Relaxed surfaces of PdCd16Zn7Mg8O32 (C2/m)

Miller indices refer to the conventional cell with roughly a = 12.6 Å, b = 12.6 Å, c = 9.1 Å, beta = 90.0°. A slab's termination, or an adsorbate's site, needn't be the most stable one. Unless it was free, the lattice is the bulk crystal's, which may come from another functional.

A (001) slab (32 Cd, 16 Mg, 64 O, 2 Pd and 14 Zn atoms), relaxed in r2SCAN with the first 64 atoms held:
128
Lattice="8.9085 0 0 0.0146 8.9084 0 0 0 30.6531" pbc="T T F"
O 0.05 2.473 11.846
O 2.117 4.425 11.801
O 4.495 6.798 11.801
O 6.45 8.862 11.846
Zn 4.402 0.053 11.924
Cd 8.856 0.053 11.924
Zn 2.184 2.286 11.924
Cd 6.644 2.268 11.944
Cd 4.409 4.507 11.924
Zn 8.863 4.507 11.924
Cd 2.174 6.746 11.903
Zn 6.634 6.728 11.924
O 2.368 0.151 12.002
O 4.323 2.216 12.046
O 6.7 4.589 12.046
O 8.768 6.541 12.002
O 0.079 8.844 14.002
Mg 2.168 0.058 14.172
Cd 6.651 0.057 14.222
O 4.312 0.154 14.233
O 2.255 2.198 14.173
Mg 4.4 2.289 14.223
Cd 8.855 2.258 14.222
Cd 2.172 4.513 14.191
Mg 6.627 4.512 14.223
O 8.762 4.597 14.233
Cd 4.406 6.744 14.191
O 6.722 6.657 14.173
Mg 8.862 6.741 14.172
O 2.097 6.823 14.25
O 6.545 2.368 14.299
O 4.49 4.426 14.299
O 4.473 2.385 16.417
O 6.531 4.439 16.417
O 0.029 6.897 16.354
O 2.026 8.891 16.354
Cd 4.375 0.079 16.506
Pd 8.829 0.079 16.506
Cd 2.162 2.317 16.506
Zn 6.586 2.326 16.53
Zn 4.383 4.533 16.506
Cd 8.837 4.533 16.506
Zn 2.179 6.741 16.482
Cd 6.603 6.75 16.506
O 2.234 4.627 16.594
O 4.292 6.682 16.594
O 6.739 0.176 16.657
O 8.736 2.17 16.657
O 4.276 4.641 18.713
O 2.22 6.699 18.713
O 4.439 0.004 18.779
Cd 2.1 0.101 18.79
Mg 6.583 0.1 18.839
O 6.668 2.244 18.762
Cd 4.359 2.323 18.821
Mg 8.812 2.326 18.839
O 2.043 2.409 18.839
O 8.911 4.47 18.779
Mg 2.138 4.555 18.788
Cd 6.593 4.553 18.821
Mg 4.365 6.778 18.788
Cd 8.819 6.809 18.79
O 6.51 6.869 18.839
O 8.686 0.223 19.01
Pd 8.874 0.034 7.182
Cd 4.436 0.032 7.28
Cd 2.193 2.269 7.294
O 4.52 2.339 7.327
O 6.577 4.392 7.327
Cd 8.883 4.473 7.28
Cd 6.65 6.719 7.294
O 0.087 6.825 7.265
O 2.098 8.833 7.265
O 2.267 4.568 7.444
O 4.351 6.649 7.444
O 6.773 0.123 7.459
O 8.788 2.136 7.459
Zn 6.656 2.257 7.524
Zn 4.413 4.502 7.518
Zn 2.24 6.679 7.487
Cd 2.148 0.06 9.613
O 6.733 2.179 9.614
O 0.055 4.411 9.611
Mg 2.161 4.482 9.642
O 4.322 4.594 9.579
O 2.289 6.63 9.579
Mg 4.437 6.755 9.642
Cd 8.86 6.76 9.613
O 4.512 8.861 9.611
Mg 6.645 0.032 9.655
Cd 4.394 2.246 9.675
Mg 8.88 2.264 9.655
O 2.089 2.364 9.675
Cd 6.67 4.518 9.675
O 6.556 6.824 9.675
O 8.745 0.164 9.827
O 6.417 0.007 21.01
O 8.906 2.491 21.01
O 2.048 4.478 20.953
O 4.442 6.868 20.953
Zn 4.352 0.085 21.097
Cd 6.601 2.312 21.083
Zn 2.107 2.351 21.076
Cd 4.344 4.572 21.063
Zn 8.831 4.557 21.097
Cd 2.135 6.785 21.054
Zn 6.568 6.805 21.076
Cd 8.783 0.125 21.17
O 2.255 0.202 21.152
O 4.259 2.247 21.15
O 6.669 4.653 21.15
O 8.718 6.654 21.152
Mg 2.159 0.13 23.215
Mg 4.327 2.315 23.209
Mg 6.601 4.585 23.209
Mg 8.79 6.75 23.215
O 4.259 0.19 23.335
O 2.203 2.256 23.299
O 8.726 4.65 23.335
O 6.663 6.709 23.299
O 8.899 0.009 23.404
Cd 6.548 0.095 23.416
O 6.489 2.423 23.387
Cd 8.818 2.361 23.416
O 4.449 4.467 23.378
Cd 2.121 4.555 23.385
Cd 4.365 6.795 23.385
O 2.041 6.879 23.369

A (001) slab (32 Cd, 16 Mg, 64 O, 2 Pd and 14 Zn atoms), relaxed in r2SCAN with the first 64 atoms held:
128
Lattice="8.9085 0 0 0.0146 8.9084 0 0 0 30.7528" pbc="T T F"
O 0.029 6.897 11.743
O 2.026 8.891 11.743
O 4.473 2.385 11.806
O 6.531 4.439 11.806
Cd 4.375 0.079 11.894
Pd 8.829 0.079 11.894
Cd 2.162 2.317 11.894
Zn 6.586 2.326 11.919
Zn 4.383 4.533 11.894
Cd 8.837 4.533 11.894
Zn 2.179 6.741 11.87
Cd 6.603 6.75 11.894
O 6.739 0.176 12.046
O 8.736 2.17 12.046
O 2.234 4.627 11.983
O 4.292 6.682 11.983
O 4.276 4.641 14.101
O 2.22 6.699 14.102
O 4.439 0.004 14.167
Cd 2.1 0.101 14.179
Mg 6.583 0.1 14.228
O 6.668 2.244 14.15
Cd 4.359 2.323 14.209
Mg 8.812 2.326 14.228
O 2.043 2.409 14.228
O 8.911 4.47 14.167
Mg 2.138 4.555 14.177
Cd 6.593 4.553 14.209
Mg 4.365 6.778 14.177
Cd 8.819 6.809 14.179
O 6.51 6.869 14.228
O 8.686 0.223 14.399
O 6.383 0.007 16.399
O 8.906 2.526 16.399
O 2.065 4.477 16.354
O 4.442 6.851 16.354
Zn 4.349 0.105 16.477
Cd 8.803 0.105 16.477
Zn 2.132 2.339 16.477
Cd 6.591 2.321 16.497
Cd 4.356 4.56 16.477
Zn 8.81 4.56 16.477
Cd 2.121 6.798 16.456
Zn 6.581 6.781 16.477
O 2.315 0.204 16.554
O 4.27 2.268 16.599
O 6.648 4.642 16.599
O 8.715 6.594 16.554
O 0.027 8.896 18.555
Mg 2.115 0.111 18.725
O 2.202 2.25 18.726
Cd 2.119 4.566 18.744
O 6.669 6.71 18.726
Cd 4.353 6.797 18.744
Mg 8.809 6.794 18.725
Cd 6.598 0.11 18.774
O 4.259 0.206 18.786
Mg 4.348 2.341 18.776
Cd 8.802 2.311 18.774
Mg 6.575 4.565 18.776
O 8.71 4.65 18.786
O 2.044 6.876 18.803
O 6.492 2.42 18.852
O 4.437 4.479 18.852
Cd 8.862 0.046 7.101
Cd 2.177 6.742 7.246
Cd 6.628 2.284 7.28
O 0.043 2.415 7.263
O 2.108 4.407 7.307
Cd 4.415 4.501 7.282
O 4.512 6.807 7.307
O 6.508 8.869 7.263
O 2.323 0.144 7.368
O 8.775 6.585 7.368
Zn 4.399 0.078 7.458
O 4.337 2.22 7.483
Zn 2.206 2.268 7.472
Zn 8.838 4.509 7.458
O 6.696 4.575 7.483
Zn 6.651 6.707 7.472
O 0.073 8.85 9.293
Mg 2.131 0.04 9.544
Mg 8.88 6.778 9.544
Cd 6.687 0.071 9.601
O 4.31 0.157 9.612
O 2.258 2.177 9.585
Cd 8.841 2.222 9.601
Mg 4.421 2.3 9.629
Cd 2.185 4.527 9.609
Mg 6.616 4.491 9.629
O 8.759 4.598 9.612
Cd 4.392 6.731 9.609
O 6.742 6.654 9.585
O 2.084 6.836 9.644
O 6.545 2.367 9.707
O 4.494 4.422 9.712
O 1.958 0.032 20.916
O 8.888 6.95 20.916
O 4.424 2.432 20.957
O 6.484 4.488 20.957
Zn 4.348 4.568 21.04
Zn 2.103 6.816 21.039
Cd 4.313 0.142 21.07
Pd 8.793 0.116 21.1
Cd 2.117 2.348 21.052
Zn 6.526 2.386 21.091
Cd 8.774 4.595 21.07
O 2.179 4.678 21.102
O 4.241 6.737 21.102
Cd 6.572 6.795 21.052
O 6.708 0.225 21.207
O 8.687 2.201 21.207
Mg 2.105 4.629 23.165
O 4.231 4.685 23.237
O 2.169 6.751 23.233
Mg 4.29 6.811 23.165
O 4.378 0.048 23.343
Mg 6.605 0.169 23.306
O 6.605 2.307 23.281
Mg 8.743 2.303 23.306
O 2.002 2.468 23.346
O 8.868 4.531 23.343
O 6.452 6.911 23.346
Cd 1.989 0.14 23.443
Cd 4.315 2.377 23.378
Cd 6.539 4.597 23.378
Cd 8.78 6.919 23.443
O 8.639 0.27 23.879

A (110) slab (32 Cd, 16 Mg, 64 O, 2 Pd and 14 Zn atoms), relaxed in r2SCAN with the first 64 atoms held:
128
Lattice="8.9085 0 0 0.0526 9.1643 0 0 0 30.2575" pbc="T T F"
O 6.503 0.027 11.64
O 2.132 4.683 11.643
O 0.185 7.036 11.609
Cd 2.22 2.247 11.747
Mg 6.703 2.197 11.746
O 4.559 2.259 11.651
Pd 0.041 4.531 11.739
Cd 4.495 4.531 11.739
Cd 6.77 6.815 11.73
Mg 2.287 6.865 11.731
Cd 0.067 9.113 11.739
Zn 4.521 9.113 11.739
O 6.859 4.379 11.834
O 4.432 6.803 11.826
O 2.488 9.035 11.837
O 8.806 2.026 11.868
O 8.856 4.367 13.829
O 6.788 2.263 13.89
Cd 0.066 6.803 13.931
O 2.375 6.852 13.871
O 4.443 8.978 13.901
Mg 0.023 2.185 13.972
Cd 4.479 2.203 13.969
Cd 2.282 4.518 13.976
Zn 6.706 4.494 13.985
O 4.593 4.606 14.045
O 6.665 6.725 14.04
Mg 4.52 6.801 13.961
Zn 2.304 9.1 13.972
Cd 6.764 9.08 13.954
O 2.163 2.184 14.055
O 0.117 0.013 14.159
O 2.185 0.046 16.111
O 0.123 2.233 16.116
O 6.651 4.594 16.099
O 4.609 6.713 16.098
Mg 2.258 2.223 16.201
Cd 6.713 2.19 16.199
Cd 0.048 4.505 16.193
Zn 4.502 4.505 16.193
Cd 2.292 6.82 16.186
Mg 6.747 6.788 16.185
Zn 0.075 9.087 16.193
Cd 4.529 9.087 16.193
O 4.395 2.298 16.287
O 2.354 4.416 16.286
O 8.882 6.778 16.27
O 6.82 8.965 16.274
O 8.888 8.998 18.226
O 2.34 2.286 18.346
O 4.412 4.404 18.341
O 6.842 6.826 18.33
Mg 4.485 2.21 18.424
Zn 2.299 4.517 18.4
Cd 6.723 4.493 18.41
Mg 0.073 6.826 18.414
Cd 4.526 6.807 18.417
Cd 2.294 9.095 18.432
Zn 6.753 9.075 18.414
O 4.562 0.032 18.485
Cd 0.03 2.208 18.455
O 6.63 2.159 18.515
O 2.217 6.748 18.495
O 0.149 4.643 18.557
O 1.964 0.113 7.197
Cd 4.466 0.054 7.177
Cd 6.738 2.247 7.222
O 0.105 2.495 7.241
Cd 0.04 4.641 7.169
O 6.445 4.677 7.209
Cd 2.319 6.854 7.211
O 4.591 7.037 7.205
O 2.456 4.503 7.34
O 6.932 9.073 7.289
Mg 2.206 2.306 7.408
O 4.378 2.254 7.361
Zn 4.466 4.387 7.4
O 8.868 6.805 7.351
Mg 6.688 6.889 7.387
Zn 8.942 8.981 7.376
O 6.829 6.894 9.431
O 8.855 9.036 9.393
Mg 4.486 2.223 9.536
O 2.331 2.339 9.45
Cd 8.914 2.277 9.544
O 4.39 4.435 9.473
Cd 6.722 4.535 9.48
Zn 2.274 4.599 9.478
Mg 0.07 6.854 9.527
Cd 4.501 6.877 9.503
Cd 2.289 9.133 9.497
Zn 6.731 9.163 9.498
O 4.553 0.091 9.551
O 6.613 2.2 9.588
O 0.135 4.705 9.642
O 2.199 6.793 9.568
O 0.202 6.978 20.529
Mg 6.697 2.108 20.633
O 4.576 2.194 20.581
O 2.145 4.644 20.554
Mg 2.287 6.781 20.612
Cd 6.797 6.795 20.639
Zn 4.544 9.1 20.648
O 6.569 9.156 20.567
O 8.813 1.989 20.749
Cd 2.248 2.22 20.655
O 6.876 4.303 20.697
Pd 0.043 4.496 20.662
Cd 4.493 4.475 20.663
O 4.443 6.77 20.719
O 2.514 8.973 20.709
Cd 0.073 9.059 20.678
O 6.799 2.147 22.823
Mg 0.087 2.15 22.768
Zn 6.738 4.284 22.771
O 8.758 4.375 22.776
O 2.39 6.731 22.789
Mg 4.578 6.803 22.755
Zn 2.346 8.889 22.785
Cd 4.453 2.147 22.945
O 2.187 2.41 22.936
O 4.788 4.606 22.941
Cd 0.059 6.79 22.896
O 6.695 6.934 22.924
O 4.346 8.972 22.893
O 0.345 0.014 23.05
Cd 2.295 4.561 22.964
Cd 6.759 9.114 22.974

A (11-1) slab (32 Cd, 16 Mg, 64 O, 2 Pd and 14 Zn atoms), relaxed in r2SCAN with the first 48 atoms held:
128
Lattice="8.9085 0 0 0.0672 12.7439 0 0 0 27.2989" pbc="T T F"
O 2.079 2.956 11.896
O 2.185 9.317 11.926
O 2.322 6.064 11.973
O 2.34 12.48 11.959
Cd 4.442 2.914 12.071
Pd 8.897 2.914 12.071
Mg 4.467 6.091 12.073
Cd 8.922 6.071 12.05
Cd 4.476 9.286 12.071
Zn 8.93 9.286 12.071
Mg 4.485 12.481 12.068
Cd 8.939 12.501 12.091
O 6.806 2.872 12.245
O 6.612 6.091 12.182
O 6.768 9.255 12.215
O 6.63 12.508 12.168
O 4.506 1.228 13.596
O 8.835 10.643 13.587
O 4.562 10.966 13.633
Cd 2.167 1.286 13.674
Mg 6.65 1.25 13.707
O 8.803 4.258 13.679
Cd 2.229 4.469 13.679
Zn 6.654 4.458 13.703
O 4.54 4.58 13.667
O 4.557 7.522 13.663
Mg 6.695 7.636 13.672
Cd 2.239 7.66 13.651
O 8.829 7.688 13.74
Zn 6.701 10.829 13.668
Cd 2.241 10.856 13.666
O 8.753 1.213 13.914
O 6.598 6.007 15.145
O 6.517 12.368 15.148
O 6.736 2.796 15.195
O 6.789 9.163 15.18
Mg 8.929 9.221 15.24
Cd 4.426 2.808 15.293
Mg 8.879 2.797 15.308
Zn 4.45 6.009 15.274
Cd 8.904 6.009 15.274
Cd 4.473 9.21 15.255
Zn 4.483 12.381 15.274
Cd 8.938 12.381 15.274
O 2.111 2.855 15.367
O 2.301 6.011 15.402
O 2.164 9.222 15.352
O 2.45 12.394 15.399
O 4.525 1.329 7.434
Cd 2.237 1.382 7.39
Cd 2.301 7.848 7.368
O 4.561 7.876 7.36
O 8.858 7.907 7.406
O 8.826 1.45 7.455
Mg 6.655 1.375 7.606
Mg 6.648 7.828 7.582
Cd 0.074 6.192 8.619
O 6.8 2.897 8.847
Cd 4.437 3.042 8.848
O 6.445 6.238 8.752
Cd 0.071 12.482 8.789
O 6.597 12.568 8.817
Zn 4.453 6.374 8.943
O 6.869 9.287 8.876
Cd 4.461 9.452 8.859
Mg 0.051 2.851 8.992
O 2.157 2.941 8.993
O 2.47 6.228 8.957
Mg 0.072 9.201 9.049
O 2.15 9.336 9.021
O 2.381 12.557 9.006
Zn 4.472 12.693 8.984
O 0.128 4.638 9.985
Mg 2.235 4.597 10.287
Cd 6.737 4.586 10.335
O 0.137 10.88 10.295
Mg 2.257 10.94 10.364
Cd 6.724 10.924 10.41
O 4.393 11.058 10.39
Zn 2.237 1.355 10.468
Cd 6.655 1.355 10.534
O 0.088 1.505 10.542
O 4.385 4.604 10.469
Zn 2.264 7.741 10.483
Cd 6.712 7.702 10.532
O 4.34 1.255 10.572
O 4.388 7.623 10.584
O 0.123 7.853 10.579
O 0.136 10.794 16.642
O 0.082 4.333 16.745
Mg 2.189 4.412 16.835
Cd 6.683 4.409 16.811
O 4.335 4.517 16.782
Mg 2.222 10.761 16.81
Cd 6.739 10.751 16.798
Cd 6.679 7.575 16.926
O 0.097 7.75 16.919
O 4.375 10.79 16.852
Cd 6.663 1.21 16.989
Zn 2.233 7.545 16.972
O 4.365 7.495 17.048
O 4.343 1.101 17.092
Zn 2.194 1.208 17.075
O 0.062 1.37 17.087
O 2.131 2.882 18.317
Mg 4.397 5.83 18.325
O 2.301 5.945 18.316
O 2.087 9.198 18.305
Mg 4.434 12.169 18.321
O 2.34 12.256 18.346
Zn 0.021 3.021 18.356
Cd 4.423 2.78 18.55
O 6.775 2.865 18.54
O 6.523 5.971 18.501
Cd 4.429 9.1 18.523
Pd 8.939 9.07 18.545
O 6.579 12.267 18.532
Cd 8.952 12.312 18.479
O 6.864 9.17 18.571
Cd 8.923 6.227 18.683
Zn 6.666 4.431 19.725
Zn 6.647 10.732 19.749
O 8.809 4.378 19.886
O 4.507 4.501 19.898
O 8.859 10.582 19.942
O 4.542 10.772 19.894
Cd 2.205 4.418 19.962
Cd 2.244 10.722 19.978
